Relaxed surfaces of Fe2TiO5 (Cmc21)

Miller indices refer to the conventional cell with roughly a = 3.7 Å, b = 9.8 Å, c = 10.0 Å. A slab's termination, or an adsorbate's site, needn't be the most stable one. Unless it was free, the lattice is the bulk crystal's, which may come from another functional.

A (110) slab (16 Fe, 40 O and 8 Ti atoms), relaxed in r2SCAN:
64
Lattice="5.2267 0 0 0 9.9957 0 0 0 27.3118" pbc="T T F"
O 2.584 1.408 7.422
O 2.524 4.992 7.436
O 1.907 8.086 7.697
Fe 1.647 3.216 7.924
Fe 1.262 9.983 8.04
O 0.237 1.853 8.12
Ti 1.286 6.325 8.113
O 0.299 4.498 8.229
O 4.686 6.797 8.542
O 4.691 9.537 8.5
Ti 3.866 1.305 8.777
Fe 3.89 5.017 8.885
Fe 3.489 8.179 9.066
O 2.972 3.139 9.313
O 2.374 9.922 9.545
O 2.198 6.376 9.654
O 4.186 1.375 10.765
O 4.088 5.006 10.864
O 3.508 8.076 11.086
Fe 3.025 3.198 11.278
Fe 2.577 9.99 11.455
Ti 2.564 6.298 11.566
O 1.724 1.822 11.719
O 1.775 4.518 11.81
O 0.87 9.512 12.084
O 0.916 6.824 12.173
Ti 0.071 1.291 12.291
Fe 0.059 5.002 12.402
Fe 4.837 8.185 12.594
O 4.381 3.116 12.712
O 3.765 9.946 12.961
O 3.676 6.399 13.076
O 0.295 1.401 14.236
O 0.206 4.948 14.351
O 4.817 8.113 14.6
Fe 4.36 3.188 14.718
Fe 3.912 0.005 14.91
Ti 3.901 6.289 15.02
O 3.055 1.826 15.138
O 3.101 4.514 15.227
O 2.196 9.516 15.502
O 2.247 6.82 15.592
Ti 1.407 1.3 15.746
Fe 1.394 4.993 15.857
Fe 0.947 8.196 16.034
O 0.463 3.079 16.226
O 5.11 0.008 16.448
O 5.012 6.373 16.547
O 1.773 1.378 17.658
O 1.597 4.925 17.767
O 1 8.137 17.999
Fe 0.482 3.182 18.246
Fe 0.081 0.02 18.427
Ti 0.105 6.303 18.534
O 4.511 1.799 18.77
O 4.507 4.539 18.812
O 3.672 9.497 19.083
Ti 2.685 1.328 19.198
O 3.734 6.851 19.191
Fe 2.709 4.986 19.272
Fe 2.324 8.214 19.388
O 2.064 3.089 19.615
O 1.387 6.406 19.89
O 1.447 9.99 19.876

A (100) slab (48 Fe, 120 O and 24 Ti atoms), relaxed in r2SCAN:
192
Lattice="9.9957 0 0 0 19.5309 0 0 0 24.0051" pbc="T T F"
O 5.48 0.392 7.236
O 8.193 0.423 7.176
O 0.482 9.393 7.232
O 3.196 9.362 7.204
O 5.48 10.157 7.236
O 8.193 10.188 7.176
O 3.196 19.128 7.204
O 0.482 19.158 7.232
O 8.578 2.907 7.345
O 0.035 7.002 7.334
O 8.578 12.673 7.345
O 0.035 16.767 7.334
Fe 9.992 1.411 7.422
O 1.906 2.158 7.363
O 5.041 2.785 7.35
O 3.572 6.876 7.365
O 6.901 7.624 7.35
Fe 4.992 8.371 7.437
Fe 9.992 11.176 7.422
O 1.906 11.923 7.363
O 5.041 12.55 7.35
O 3.572 16.641 7.365
O 6.901 17.389 7.35
Fe 4.992 18.137 7.437
Ti 3.664 1.398 7.504
Fe 6.784 1.731 7.484
Fe 1.787 8.046 7.498
Ti 8.662 8.386 7.487
Ti 3.664 11.164 7.504
Fe 6.784 11.497 7.484
Fe 1.787 17.812 7.498
Ti 8.662 18.152 7.487
Ti 8.698 3.566 9.051
O 0.479 4.401 9.112
O 3.185 4.407 9.112
O 5.476 5.384 9.123
O 8.184 5.382 9.085
Ti 3.699 6.22 9.075
Ti 8.698 13.332 9.051
O 0.479 14.167 9.112
O 3.185 14.173 9.112
O 5.476 15.149 9.123
O 8.184 15.148 9.085
Ti 3.699 15.986 9.075
O 0.025 1.894 9.247
O 6.875 2.533 9.241
Fe 1.815 3.055 9.183
Fe 4.994 3.557 9.158
Fe 9.993 6.226 9.151
Fe 6.813 6.729 9.173
O 0.025 11.66 9.247
O 6.875 12.298 9.241
Fe 1.815 12.82 9.183
Fe 4.994 13.323 9.158
Fe 9.993 15.992 9.151
Fe 6.813 16.495 9.173
O 3.619 1.684 9.278
O 1.87 7.258 9.258
O 5.02 7.895 9.266
O 8.612 8.117 9.263
O 3.619 11.449 9.278
O 1.87 17.024 9.258
O 5.02 17.66 9.266
O 8.612 17.882 9.263
O 8.604 3.131 11.016
O 3.599 6.666 11.034
O 0.012 6.806 11.034
O 8.604 12.897 11.016
O 3.599 16.432 11.034
O 0.012 16.571 11.034
O 5.486 0.485 11.137
O 8.174 0.488 11.126
Fe 0.001 1.363 11.105
Fe 6.804 1.852 11.094
O 1.9 2.332 11.07
O 5.012 2.988 11.054
O 6.894 7.46 11.052
Fe 1.808 7.945 11.11
Fe 4.996 8.435 11.117
O 0.487 9.311 11.134
O 3.176 9.31 11.148
O 5.486 10.251 11.137
O 8.174 10.254 11.126
Fe 0.001 11.129 11.105
Fe 6.804 11.618 11.094
O 1.9 12.098 11.07
O 5.012 12.754 11.054
O 6.894 17.226 11.052
Fe 1.808 17.711 11.11
Fe 4.996 18.2 11.117
O 0.487 19.076 11.134
O 3.176 19.076 11.148
Ti 3.707 1.298 11.194
Ti 8.705 8.503 11.171
Ti 3.707 11.063 11.194
Ti 8.705 18.268 11.171
Ti 8.705 3.619 12.812
Ti 3.707 6.18 12.834
Ti 8.705 13.385 12.812
Ti 3.707 15.945 12.834
O 6.898 2.585 12.936
Fe 1.806 3.065 12.912
Fe 4.999 3.554 12.9
O 0.488 4.432 12.868
O 3.176 4.428 12.879
O 5.485 5.371 12.871
O 8.174 5.372 12.857
Fe 9.994 6.247 12.888
Fe 6.805 6.737 12.895
O 6.898 12.35 12.936
Fe 1.806 12.83 12.912
Fe 4.999 13.319 12.9
O 0.488 14.197 12.868
O 3.176 14.194 12.879
O 5.485 15.137 12.871
O 8.174 15.138 12.857
Fe 9.994 16.013 12.888
Fe 6.805 16.503 12.895
O 3.606 1.786 12.989
O 0.014 1.929 12.951
O 1.896 7.222 12.953
O 5.01 7.877 12.971
O 8.597 8.016 12.971
O 3.606 11.551 12.989
O 0.014 11.694 12.951
O 1.896 16.988 12.953
O 5.01 17.642 12.971
O 8.597 17.782 12.971
O 8.617 3.233 14.727
O 3.614 6.565 14.742
O 0.022 6.788 14.739
O 6.868 7.424 14.747
O 8.617 12.998 14.727
O 3.614 16.331 14.742
O 0.022 16.553 14.739
O 6.868 17.19 14.747
Fe 9.992 1.359 14.847
Fe 6.813 1.862 14.822
O 1.877 2.384 14.764
O 5.023 3.023 14.758
Fe 1.815 7.953 14.832
Fe 9.992 11.125 14.847
Fe 6.813 11.628 14.822
O 1.877 12.15 14.764
O 5.023 12.788 14.758
Fe 1.815 17.719 14.832
O 5.477 0.516 14.893
O 8.182 0.509 14.893
Fe 4.995 8.456 14.854
Ti 8.696 8.462 14.93
O 0.478 9.299 14.882
O 3.186 9.3 14.92
O 5.477 10.281 14.893
O 8.182 10.275 14.893
Fe 4.995 18.222 14.854
Ti 8.696 18.227 14.93
O 0.478 19.064 14.882
O 3.187 19.065 14.92
Ti 3.7 1.351 14.955
Ti 3.7 11.116 14.954
Fe 1.786 3.186 16.521
Ti 8.662 3.519 16.502
Ti 3.664 6.296 16.518
Fe 6.785 6.636 16.507
Fe 1.786 12.951 16.521
Ti 8.662 13.284 16.501
Ti 3.664 16.061 16.518
Fe 6.785 16.402 16.507
O 6.904 2.759 16.642
Fe 4.994 3.506 16.583
Fe 9.99 6.311 16.568
O 8.57 7.807 16.64
O 6.904 12.525 16.642
Fe 4.994 13.272 16.583
Fe 9.99 16.077 16.568
O 8.57 17.572 16.64
O 3.58 2.01 16.66
O 0.043 2.132 16.655
O 1.903 7.059 16.655
O 5.033 7.681 16.671
O 3.58 11.775 16.66
O 0.043 11.898 16.655
O 1.903 16.824 16.655
O 5.033 17.446 16.671
O 0.482 4.525 16.769
O 3.195 4.494 16.829
O 5.48 5.29 16.773
O 8.194 5.32 16.801
O 0.482 14.291 16.769
O 3.195 14.26 16.829
O 5.48 15.055 16.773
O 8.194 15.086 16.801

A (023) slab (32 Fe, 80 O and 16 Ti atoms), relaxed in r2SCAN with the first 58 atoms held:
128
Lattice="7.4195 0 0 1.8249 17.7337 0 0 0 25.3871" pbc="T T F"
O 3.686 14.367 10.615
O 7.395 14.367 10.615
O 1.839 16.884 10.603
O 5.549 16.884 10.603
O 1.861 4.406 10.818
O 5.571 4.406 10.818
Fe 3.695 16.237 10.949
Fe 7.405 16.237 10.949
Fe 3.713 3.923 11.109
Fe 7.423 3.923 11.109
O 3.686 10.359 11.083
O 7.395 10.359 11.083
Fe 3.687 12.592 11.244
Fe 7.396 12.592 11.244
Ti 1.828 10.01 11.44
Ti 5.538 10.01 11.44
Ti 3.727 1.013 11.529
Ti 7.436 1.013 11.529
Fe 1.84 6.352 11.644
Fe 5.549 6.352 11.644
O 1.829 12.144 11.588
O 5.538 12.144 11.588
O 1.869 0.553 11.724
O 5.579 0.553 11.724
O 1.83 8.263 11.988
O 5.54 8.263 11.988
O 3.696 5.794 12.12
O 7.406 5.794 12.12
O 3.714 2.69 12.533
O 7.424 2.69 12.533
O 3.704 15.861 12.854
O 7.414 15.861 12.854
O 1.841 10.334 13.367
O 5.55 10.334 13.367
O 3.704 12.85 13.355
O 7.413 12.85 13.355
O 3.726 0.373 13.57
O 7.436 0.373 13.57
Fe 1.85 12.204 13.701
Fe 5.56 12.204 13.701
O 1.841 6.326 13.835
O 5.551 6.326 13.835
Fe 3.693 17.623 13.862
Fe 7.403 17.623 13.862
Fe 1.842 8.559 13.997
Fe 5.552 8.559 13.997
Ti 3.693 5.977 14.192
Ti 7.403 5.977 14.192
O 3.693 8.111 14.34
O 7.403 8.111 14.34
Ti 3.707 14.714 14.281
Ti 7.416 14.714 14.281
Fe 3.704 2.319 14.396
Fe 7.414 2.319 14.396
O 1.849 14.254 14.476
O 5.559 14.254 14.476
O 3.695 4.23 14.74
O 7.405 4.23 14.74
O 1.854 6.195 7.391
O 5.563 6.195 7.391
O 3.708 0.649 7.822
O 7.417 0.649 7.822
O 1.857 3.087 7.946
O 5.567 3.087 7.946
O 3.713 8.615 8.11
O 7.423 8.615 8.11
Fe 3.711 2.429 8.219
Fe 7.421 2.429 8.219
O 1.827 14.403 8.229
O 5.537 14.403 8.229
Fe 1.824 7.832 8.307
Fe 5.533 7.832 8.307
Fe 1.824 16.771 8.544
Fe 5.534 16.771 8.544
Ti 1.858 4.97 8.684
Ti 5.568 4.97 8.684
Ti 3.679 14.101 8.754
Ti 7.389 14.101 8.754
O 3.679 16.193 8.794
O 7.388 16.193 8.794
O 3.713 4.555 9.022
O 7.422 4.555 9.022
Fe 3.674 10.286 9.03
Fe 7.384 10.286 9.03
O 3.68 12.284 9.077
O 7.39 12.284 9.077
O 1.831 9.931 9.43
O 5.541 9.931 9.43
O 1.84 6.744 9.813
O 5.549 6.744 9.813
O 3.723 2.118 10.128
O 7.433 2.118 10.128
O 1.851 1.758 14.885
O 5.561 1.758 14.885
O 3.696 16.423 15.266
O 7.405 16.423 15.266
O 1.856 11.819 15.565
O 5.565 11.819 15.565
O 1.857 8.714 16.066
O 5.567 8.714 16.066
O 3.706 6.314 16.229
O 7.415 6.314 16.229
Fe 3.711 8.261 16.334
Fe 7.421 8.261 16.334
O 3.706 14.077 16.316
O 7.416 14.077 16.316
O 3.706 2.336 16.614
O 7.416 2.336 16.614
Fe 3.705 4.466 16.725
Fe 7.415 4.466 16.725
Ti 1.851 1.917 16.825
Ti 5.56 1.917 16.825
Fe 1.859 13.675 16.761
Fe 5.568 13.675 16.761
Ti 1.857 10.796 17.041
Ti 5.567 10.796 17.041
Fe 3.702 16.136 17.13
Fe 7.411 16.136 17.13
O 1.85 3.991 17.239
O 5.56 3.991 17.239
O 3.711 10.057 17.255
O 7.421 10.057 17.255
O 1.855 0.337 17.533
O 5.565 0.337 17.533
O 1.825 15.576 17.473
O 5.535 15.576 17.473
O 1.858 12.239 18.04
O 5.568 12.239 18.04

A (011) slab (24 Fe, 60 O and 12 Ti atoms, net moment 0.8 μB), relaxed in r2SCAN with the first 36 atoms held:
96
Lattice="7.4195 0 0 3.6898 13.9742 0 0 0 24.8984" pbc="T T F"
O 3.714 3.581 10.563
O 7.424 3.581 10.563
Fe 5.552 9.624 10.843
Fe 9.261 9.624 10.843
O 5.551 7.403 11.124
O 9.26 7.403 11.124
O 3.693 9.252 11.268
O 7.403 9.252 11.268
Ti 3.693 7.131 11.543
Ti 7.403 7.131 11.543
O 5.569 13.146 11.777
O 9.279 13.146 11.777
O 3.726 1.514 12.037
O 7.436 1.514 12.037
Fe 1.868 1.098 12.418
Fe 5.578 1.098 12.418
O 3.695 5.526 12.424
O 7.405 5.526 12.424
Fe 3.704 3.585 12.463
Fe 7.414 3.585 12.463
O 5.569 10.293 12.861
O 9.278 10.293 12.861
O 1.851 3.131 13.04
O 5.561 3.131 13.04
Fe 3.715 9.727 13.328
Fe 7.425 9.727 13.328
O 3.706 7.828 13.369
O 7.415 7.828 13.369
Ti 5.572 12.302 13.402
Ti 9.281 12.302 13.402
O 3.714 11.889 13.683
O 7.424 11.889 13.683
O 1.869 0.169 14.056
O 5.579 0.169 14.056
Fe 3.707 6.211 14.335
Fe 7.416 6.211 14.335
O 5.542 12.49 7.312
O 9.252 12.49 7.311
O 3.69 10.606 7.509
O 7.4 10.606 7.509
Fe 3.683 12.689 7.498
Fe 7.393 12.689 7.498
Ti 5.544 10.455 8.064
Ti 9.253 10.455 8.064
O 3.723 2.63 8.282
O 7.432 2.63 8.282
O 1.867 5.07 8.49
O 5.577 5.07 8.49
O 5.544 8.758 8.697
O 9.254 8.758 8.697
Fe 3.698 4.441 8.861
Fe 7.408 4.441 8.861
Fe 1.828 6.875 9.145
Fe 5.538 6.875 9.145
O 3.706 13.545 9.302
O 7.416 13.545 9.302
O 3.695 6.547 9.576
O 7.405 6.547 9.576
O 5.544 11.197 9.741
O 9.254 11.197 9.741
Ti 3.726 1.801 9.839
Ti 7.436 1.801 9.839
Fe 5.539 13.192 9.923
Fe 9.249 13.192 9.923
O 1.87 1.251 10.062
O 5.58 1.251 10.063
O 5.549 6.048 14.648
O 3.699 4.094 14.704
O 7.418 4.095 14.703
O 1.839 6.084 14.729
O 3.71 9.744 15.217
O 7.438 9.735 15.216
Ti 1.848 3.713 15.346
Ti 5.559 3.761 15.279
O 5.566 12.035 15.5
O 9.281 12.015 15.484
Fe 1.882 0.221 15.945
Fe 5.584 0.265 15.94
O 1.844 2.074 15.962
O 5.564 2.155 15.953
Fe 3.715 11.758 16.025
Fe 7.44 11.756 16.04
O 3.781 6.859 16.365
O 7.362 6.862 16.369
O 3.679 13.689 16.373
O 7.408 13.702 16.378
Fe 5.572 6.547 16.635
Fe 1.87 6.435 16.652
O 1.86 4.646 16.916
O 5.574 4.822 16.867
Ti 3.697 9.031 16.87
Ti 7.449 9.023 16.867
O 5.571 8.383 17.189
O 9.284 8.372 17.198
O 3.717 10.631 17.578
O 7.431 10.624 17.582
